Relaxed structures from a DFT study of Be on Ga's site at the Ga core of the 90° Shockley partial in GaAs (F-43m)

They can include metastable forms and reference structures, such as a clean host or a free molecule. Learned potentials proposed many of the starting structures, and made any amorphous part.

The defect in the dipole's cell (As288BeGa287, charge -1), relaxed in r2SCAN:
576
Lattice="19.6274 -19.6999 0.0151 21.968 19.6999 -0.0305 0 0 16.0337" pbc="T T T"
As 20.433 -16.824 0.01
Ga 22.729 -15.998 0.011
As 15.681 -13.527 0.01
As 22.628 -13.54 0.007
Ga 18.005 -12.706 0.011
As 10.981 -10.245 0.022
As 17.971 -10.246 0.008
Ga 20.293 -9.433 0.006
As 20.327 -6.974 0.006
As 27.203 -6.995 0
Ga 22.645 -6.153 0.002
Ga 29.508 -6.209 0.019
Ga 8.597 -6.104 0.018
Ga 15.706 -6.127 0.001
As 15.832 -3.673 -0.003
As 22.766 -3.692 0
As 29.562 -3.748 0.012
As 8.508 -3.649 0.018
Ga 3.808 -2.864 0.015
Ga 18.192 -2.861 0
Ga 25.085 -2.864 -0.007
As 18.532 -0.419 0.001
Ga 1.105 0.416 0.022
As 35.444 2.83 0.004
As 7.656 2.881 -0.007
As 21.135 2.872 -0.004
Ga 16.578 3.732 0.004
Ga 23.464 3.707 -0.007
Ga 37.757 3.715 -0.012
As 30.601 6.11 0.03
As 16.703 6.174 0.012
As 23.578 6.163 -0.003
Ga 12.168 6.934 0.023
Ga 18.987 6.983 -0.001
Ga 25.906 6.978 0.002
Ga 32.938 6.966 0
As 12.138 9.378 -0.005
As 19.018 9.432 0.003
As 25.945 9.439 -0.001
Ga 14.424 10.191 0.03
Ga 21.312 10.261 -0.006
Ga 28.27 10.267 0.011
As 21.277 12.718 -0.009
As 28.247 12.731 -0.006
Ga 16.683 13.458 -0.008
Ga 23.579 13.544 -0.012
As 23.47 15.999 -0.022
Ga 18.845 16.798 -0.02
As 3.446 -0.414 0.078
Ga 7.915 0.402 0.061
As 14.284 3.069 0.119
Ga 30.584 3.624 0.085
As 14.401 12.634 0.068
Ga 31.871 -3.019 0.215
Ga 13.887 0.67 0.277
As 32.427 -0.627 0.723
Ga 11.646 0.667 1.314
As 34.721 -0.616 1.742
Ga 12.181 -6.035 1.944
As 12.245 -3.555 1.854
As 28.79 -0.475 1.948
Ga 24.325 0.427 1.932
As 11.141 3.019 1.891
Ga 8.719 6.996 1.946
As 16.982 -16.814 2.012
Ga 19.29 -15.984 2.016
As 19.172 -13.531 2.012
As 26.053 -13.511 1.988
Ga 14.473 -12.737 2.016
Ga 21.481 -12.716 2.009
As 14.468 -10.255 2.01
As 21.443 -10.26 2.007
As 28.31 -10.268 1.988
Ga 30.623 -9.524 2
Ga 9.817 -9.379 2.03
Ga 16.804 -9.426 2.014
Ga 23.747 -9.436 2.006
As 30.606 -7.091 2.007
As 16.842 -6.958 2.019
As 23.772 -6.983 2.005
As 9.83 -6.888 2.017
Ga 26.077 -6.178 2.001
Ga 19.181 -6.148 2.011
As 5.023 -3.667 2.027
As 19.308 -3.689 2.016
As 26.168 -3.719 1.998
Ga 35.103 -3.037 2.008
Ga 21.644 -2.856 2.001
Ga 28.471 -2.935 2.013
Ga 14.688 -2.783 1.979
As 21.972 -0.408 1.983
Ga 17.492 0.421 2.03
Ga 39.27 0.432 1.972
As 4.242 2.871 1.999
As 17.701 2.874 2.001
As 24.633 2.874 1.986
Ga 34.154 3.579 2.009
Ga 6.502 3.747 1.962
Ga 20 3.694 2.002
Ga 27.004 3.672 1.997
Be 13.225 3.824 1.966
As 13.271 6.065 2.001
As 27.086 6.142 2
As 34.101 6.08 1.995
As 20.121 6.151 2.002
Ga 15.516 6.946 2.007
Ga 29.434 6.95 2.041
Ga 22.425 6.984 2.002
As 15.571 9.392 2.025
As 22.468 9.444 2.001
As 29.463 9.437 2.014
Ga 17.855 10.224 2.007
Ga 24.781 10.272 2.001
As 17.825 12.677 2.007
As 24.758 12.733 1.996
Ga 20.108 13.518 1.996
Ga 27.077 13.573 2.002
As 20 15.974 1.984
Ga 22.28 16.815 1.981
As 21.955 19.273 1.986
Ga 32.889 -6.31 2.114
Ga 7.346 -2.787 2.065
As 15.202 -0.379 2.061
Ga 4.651 0.423 2.066
As 31.707 2.775 2.138
As 32.853 -3.876 2.239
As 7.032 -0.337 2.204
Ga 31.033 0.398 2.453
As 11.762 -0.342 3.631
As 14.208 2.935 3.83
Ga 11.201 -2.724 3.913
As 38.072 -0.429 3.914
Ga 27.645 0.406 3.903
Ga 35.69 0.417 3.879
Ga 9.903 3.777 3.866
As 9.858 6.217 3.939
As 20.442 -16.823 4.018
Ga 22.737 -15.997 4.021
As 15.677 -13.539 4.015
As 22.623 -13.546 4.014
Ga 18.003 -12.715 4.014
Ga 24.918 -12.728 4.005
As 10.982 -10.255 4.027
As 17.973 -10.256 4.013
As 24.869 -10.28 4.007
Ga 27.167 -9.486 3.995
Ga 13.306 -9.378 4.005
Ga 20.295 -9.44 4.011
As 20.33 -6.982 4.01
As 27.16 -7.05 4.005
As 13.326 -6.89 3.983
Ga 29.47 -6.342 4.01
Ga 22.644 -6.154 4.007
Ga 15.683 -6.097 4.02
Ga 8.674 -5.99 4.028
As 29.461 -3.924 4.001
As 36.233 -3.771 4.031
As 22.762 -3.698 4.002
As 15.78 -3.633 4.027
As 8.703 -3.485 4.031
Ga 3.782 -2.876 4.019
Ga 25.076 -2.876 3.998
Ga 18.163 -2.841 4.017
As 3.442 -0.421 4.018
As 25.347 -0.422 3.973
Ga 1.127 0.421 3.995
Ga 20.868 0.422 4.022
Ga 14.053 0.475 4.035
As 28.147 2.831 4.024
As 21.148 2.873 4
As 35.415 2.86 3.996
As 7.6 2.998 3.98
Ga 16.516 3.667 3.988
Ga 23.478 3.703 3.995
Ga 37.755 3.703 3.978
As 16.671 6.127 4.002
As 23.592 6.165 3.999
Ga 12.165 6.974 3.951
Ga 18.962 6.951 4.003
Ga 25.921 6.99 4.001
Ga 32.94 6.952 4.009
As 12.133 9.413 4.001
As 19.005 9.406 4.006
As 25.967 9.46 4.001
Ga 14.434 10.18 4.032
Ga 21.299 10.246 4.004
Ga 28.298 10.307 4.01
As 21.267 12.704 4
As 28.306 12.79 4
Ga 16.683 13.475 4.018
Ga 23.567 13.532 3.996
As 23.452 15.987 3.987
Ga 18.847 16.817 3.98
As 18.522 -0.401 4.072
Ga 30.567 3.616 4.132
As 30.595 6.102 4.073
As 14.42 12.614 4.077
Ga 31.669 -3.047 4.242
Ga 8.078 0.608 4.289
As 31.154 -0.641 4.77
Ga 10.318 0.606 5.328
As 28.851 -0.623 5.762
As 34.775 -0.48 5.927
Ga 39.248 0.421 5.928
As 10.943 2.929 5.894
Ga 13.248 3.695 5.916
As 16.96 -16.822 6.017
Ga 19.275 -15.996 6.02
As 19.163 -13.539 6.022
As 26.052 -13.509 6.023
Ga 14.51 -12.696 6.019
Ga 21.474 -12.725 6.02
As 21.434 -10.268 6.018
As 28.312 -10.269 5.999
As 14.486 -10.228 6.006
Ga 30.618 -9.504 6.019
Ga 9.817 -9.384 6.03
Ga 16.819 -9.417 6.015
Ga 23.738 -9.447 6.009
As 30.605 -7.068 6.036
As 16.856 -6.958 6.009
As 23.758 -6.996 6.013
As 9.829 -6.894 6.029
Ga 26.063 -6.207 6.01
Ga 19.191 -6.148 6.013
Ga 12.177 -6.04 6.008
As 26.128 -3.759 6.01
As 4.998 -3.697 6.015
As 19.319 -3.694 6.008
As 12.231 -3.555 6.004
Ga 28.427 -3.03 5.985
Ga 21.654 -2.863 6.009
Ga 35.076 -2.946 6.018
Ga 7.307 -2.806 6.013
Ga 14.641 -2.758 6.048
As 21.988 -0.416 6.017
Ga 24.304 0.439 5.998
As 4.245 2.877 6.011
As 17.674 2.869 5.994
As 24.617 2.884 6.008
Ga 6.518 3.75 6.007
Ga 19.993 3.684 5.997
Ga 26.972 3.7 6.002
Ga 34.234 3.695 6.038
As 20.116 6.144 6.005
As 13.251 6.151 5.98
As 27.075 6.162 6.013
As 34.155 6.158 6.012
Ga 15.546 6.943 6.007
Ga 8.722 6.989 5.951
Ga 22.425 6.973 6.003
Ga 29.418 6.978 6.049
As 15.57 9.391 6.035
As 22.464 9.432 6.005
As 29.456 9.455 6.022
Ga 17.861 10.213 6.009
Ga 24.778 10.257 6.004
As 17.835 12.662 6.01
As 24.748 12.717 5.999
Ga 20.111 13.526 6.002
Ga 27.064 13.55 5.997
As 20.002 15.986 5.989
Ga 22.284 16.826 5.99
As 21.973 19.286 5.965
Ga 32.897 -6.299 6.09
As 6.751 -0.399 6.095
Ga 4.472 0.414 6.055
Ga 17.318 0.426 6.068
As 32.865 -3.862 6.172
As 14.923 -0.309 6.18
As 31.907 2.827 6.152
Ga 32.548 0.443 6.459
As 10.201 -0.383 7.639
Ga 10.817 -2.766 7.913
As 25.507 -0.421 7.938
Ga 27.898 0.417 7.898
Ga 35.928 0.393 7.883
Ga 9.884 3.765 7.916
As 20.435 -16.824 8.026
Ga 22.732 -15.998 8.024
As 15.681 -13.527 8.027
As 22.628 -13.541 8.023
Ga 18.005 -12.706 8.029
Ga 24.914 -12.685 8.014
As 10.981 -10.245 8.038
As 17.971 -10.246 8.025
As 24.883 -10.24 8.015
Ga 13.316 -9.406 8.015
Ga 20.294 -9.433 8.023
Ga 27.189 -9.445 8.002
As 20.327 -6.975 8.023
As 27.203 -6.995 8.015
As 13.356 -6.935 7.99
Ga 22.645 -6.153 8.019
Ga 29.508 -6.211 8.032
Ga 8.595 -6.108 8.034
Ga 15.705 -6.127 8.015
As 36.225 -3.796 8.005
As 8.504 -3.654 8.034
As 15.831 -3.671 8.006
As 22.766 -3.692 8.017
As 29.562 -3.75 8.028
Ga 3.808 -2.863 8.031
Ga 18.192 -2.862 8.015
Ga 25.085 -2.864 8.01
As 18.532 -0.42 8.013
As 38.223 -0.435 7.966
Ga 1.105 0.416 8.039
Ga 20.851 0.423 7.999
As 35.445 2.83 8.021
As 7.636 2.879 7.998
As 21.132 2.872 8.007
As 28.183 2.858 7.983
As 14.35 3.005 7.99
Ga 16.634 3.743 8.011
Ga 23.462 3.707 8.008
Ga 37.758 3.715 8.005
As 30.601 6.11 8.047
As 9.844 6.2 7.959
As 16.705 6.181 8.018
As 23.578 6.163 8.013
Ga 12.146 6.966 7.983
Ga 18.996 6.985 8.012
Ga 25.906 6.977 8.018
Ga 32.938 6.966 8.017
As 12.134 9.401 8.002
As 19.019 9.433 8.018
As 25.944 9.439 8.015
Ga 14.428 10.195 8.039
Ga 21.314 10.262 8.01
Ga 28.27 10.266 8.027
As 21.277 12.718 8.007
As 28.246 12.729 8.011
Ga 16.684 13.459 8.007
Ga 23.579 13.544 8.005
As 23.471 16 7.995
Ga 18.845 16.798 7.997
As 3.446 -0.413 8.095
Ga 7.911 0.399 8.076
Ga 30.584 3.623 8.102
As 14.402 12.637 8.084
Ga 31.871 -3.02 8.231
Ga 13.893 0.624 8.279
As 32.427 -0.628 8.74
Ga 11.65 0.611 9.32
As 34.72 -0.616 9.759
As 12.244 -3.56 9.87
Ga 24.325 0.427 9.948
As 10.972 2.931 9.911
As 16.984 -16.813 10.029
Ga 19.292 -15.984 10.033
As 19.173 -13.531 10.029
As 26.05 -13.509 10.005
Ga 14.473 -12.737 10.033
Ga 21.482 -12.716 10.026
As 14.468 -10.255 10.027
As 21.444 -10.261 10.024
As 28.308 -10.264 10.005
Ga 30.619 -9.519 10.018
Ga 9.817 -9.38 10.047
Ga 16.804 -9.425 10.031
Ga 23.748 -9.437 10.023
As 30.606 -7.088 10.024
As 16.841 -6.956 10.035
As 23.772 -6.984 10.022
As 9.83 -6.89 10.034
Ga 26.078 -6.178 10.017
Ga 19.18 -6.148 10.028
Ga 12.181 -6.04 9.961
As 5.024 -3.666 10.044
As 19.307 -3.689 10.032
As 26.168 -3.72 10.014
Ga 35.103 -3.036 10.024
Ga 21.644 -2.856 10.017
Ga 28.472 -2.937 10.03
Ga 14.689 -2.799 9.995
As 28.791 -0.477 9.965
As 21.972 -0.408 10
Ga 17.501 0.413 10.047
Ga 39.27 0.433 9.989
As 4.243 2.872 10.016
As 17.711 2.869 10.018
As 24.63 2.875 10.003
Ga 34.154 3.579 10.025
Ga 6.501 3.75 9.978
Ga 20.012 3.696 10.019
Ga 27.003 3.672 10.014
Ga 13.216 3.814 9.985
As 27.086 6.142 10.017
As 34.101 6.08 10.012
As 13.269 6.234 10.017
As 20.123 6.152 10.019
Ga 8.712 7.003 9.961
Ga 15.573 6.975 10.026
Ga 22.429 6.985 10.018
As 15.579 9.414 10.041
As 22.468 9.445 10.017
As 29.462 9.436 10.031
Ga 17.866 10.235 10.024
Ga 24.782 10.272 10.018
As 17.828 12.685 10.023
As 24.759 12.734 10.013
Ga 20.112 13.522 10.013
Ga 27.077 13.573 10.018
As 20.001 15.977 10.001
Ga 22.281 16.817 9.998
As 21.955 19.274 10.003
Ga 32.89 -6.309 10.131
Ga 7.346 -2.787 10.081
As 15.21 -0.391 10.076
Ga 4.651 0.423 10.083
Ga 29.433 6.949 10.057
As 7.033 -0.335 10.222
As 31.707 2.774 10.154
As 32.853 -3.875 10.255
Ga 31.033 0.398 10.47
As 11.759 -0.354 11.654
Ga 11.199 -2.739 11.933
As 38.072 -0.428 11.931
Ga 27.645 0.405 11.92
Ga 35.69 0.417 11.897
Ga 9.87 3.797 11.947
As 20.445 -16.822 12.036
Ga 22.741 -15.996 12.042
As 15.677 -13.539 12.032
As 22.624 -13.545 12.032
Ga 18.003 -12.715 12.031
Ga 24.918 -12.728 12.026
As 10.982 -10.255 12.044
As 17.973 -10.255 12.03
As 24.87 -10.28 12.025
Ga 27.167 -9.485 12.016
Ga 13.306 -9.378 12.023
Ga 20.295 -9.44 12.028
As 20.33 -6.982 12.026
As 27.161 -7.049 12.022
As 13.325 -6.89 12.002
Ga 29.471 -6.344 12.031
Ga 22.644 -6.155 12.023
Ga 15.683 -6.097 12.039
Ga 8.674 -5.993 12.045
As 29.462 -3.925 12.019
As 36.233 -3.77 12.048
As 22.762 -3.698 12.019
As 15.779 -3.632 12.049
As 8.701 -3.487 12.049
Ga 3.783 -2.875 12.037
Ga 25.076 -2.876 12.014
Ga 18.163 -2.843 12.033
As 3.443 -0.42 12.036
As 25.347 -0.422 11.989
Ga 1.127 0.422 12.012
Ga 20.87 0.422 12.039
As 28.146 2.83 12.041
As 14.278 2.876 11.989
As 21.146 2.873 12.023
As 35.415 2.861 12.013
As 7.581 2.998 12.008
Ga 16.574 3.677 12.02
Ga 23.477 3.703 12.013
Ga 37.755 3.703 11.995
As 16.677 6.134 12.03
As 9.85 6.23 11.959
As 23.592 6.165 12.017
Ga 12.144 7.004 12.028
Ga 18.973 6.955 12.023
Ga 25.921 6.989 12.018
Ga 32.94 6.952 12.026
As 12.129 9.434 12.027
As 19.007 9.41 12.024
As 25.967 9.46 12.018
Ga 21.302 10.248 12.022
Ga 28.298 10.306 12.027
As 21.268 12.705 12.017
As 28.306 12.79 12.017
Ga 16.685 13.477 12.036
Ga 23.569 13.533 12.014
As 23.453 15.988 12.004
Ga 18.847 16.818 11.997
As 18.524 -0.402 12.092
Ga 14.061 0.405 12.068
Ga 30.567 3.615 12.149
As 30.595 6.102 12.09
Ga 14.438 10.185 12.057
As 14.42 12.617 12.095
Ga 31.669 -3.047 12.259
Ga 8.08 0.608 12.309
As 31.154 -0.641 12.787
Ga 10.318 0.609 13.354
As 28.851 -0.623 13.779
As 34.775 -0.48 13.944
Ga 39.248 0.421 13.945
As 10.949 2.928 13.929
As 16.96 -16.822 14.033
Ga 19.275 -15.995 14.037
As 19.163 -13.539 14.039
As 26.052 -13.508 14.044
Ga 14.51 -12.695 14.036
Ga 21.474 -12.725 14.037
As 21.434 -10.268 14.035
As 28.312 -10.267 14.02
As 14.486 -10.228 14.023
Ga 9.818 -9.384 14.048
Ga 16.819 -9.417 14.032
Ga 23.738 -9.447 14.027
As 16.856 -6.958 14.027
As 23.758 -6.996 14.029
As 9.83 -6.893 14.046
Ga 26.063 -6.207 14.028
Ga 19.191 -6.148 14.029
Ga 12.177 -6.038 14.027
As 26.128 -3.759 14.027
As 4.999 -3.696 14.032
As 19.319 -3.694 14.025
As 12.231 -3.552 14.027
Ga 28.427 -3.03 14.002
Ga 21.654 -2.863 14.025
Ga 35.076 -2.946 14.035
Ga 7.308 -2.804 14.033
As 21.988 -0.416 14.034
Ga 24.304 0.439 14.014
As 4.247 2.878 14.034
As 17.676 2.868 14.038
As 24.617 2.884 14.025
Ga 13.257 3.692 14.044
Ga 19.994 3.685 14.025
Ga 26.972 3.7 14.018
Ga 6.52 3.751 14.046
As 13.253 6.15 14.016
As 20.116 6.144 14.028
As 27.075 6.162 14.03
As 34.155 6.158 14.028
Ga 15.548 6.944 14.043
Ga 8.721 6.992 13.988
Ga 22.425 6.973 14.021
As 22.465 9.433 14.024
As 29.456 9.455 14.04
Ga 17.861 10.214 14.03
Ga 24.778 10.258 14.022
As 17.835 12.663 14.027
As 24.749 12.717 14.016
Ga 20.111 13.527 14.019
Ga 27.065 13.551 14.015
As 20.002 15.986 14.006
Ga 22.284 16.826 14.007
As 21.973 19.287 13.982
Ga 30.619 -9.505 14.057
As 30.605 -7.069 14.059
Ga 32.898 -6.299 14.11
Ga 14.644 -2.758 14.078
As 6.753 -0.397 14.114
Ga 4.474 0.415 14.073
Ga 17.32 0.425 14.088
Ga 34.234 3.695 14.055
Ga 29.418 6.978 14.066
As 15.571 9.391 14.057
As 32.865 -3.862 14.189
As 14.929 -0.31 14.224
As 31.907 2.827 14.168
Ga 32.548 0.443 14.476
As 10.21 -0.367 15.668
Ga 10.819 -2.751 15.936
Ga 27.898 0.418 15.914
Ga 35.928 0.392 15.9
Ga 24.914 -12.685 16.035
As 24.882 -10.24 16.033
Ga 13.316 -9.405 16.032
Ga 27.189 -9.446 16.024
As 13.356 -6.934 16.009
As 36.224 -3.798 16.022
As 25.507 -0.421 15.955
As 38.223 -0.436 15.983
Ga 20.85 0.423 16.017
As 28.183 2.858 15.999
Ga 9.916 3.754 15.986
As 9.852 6.194 15.979
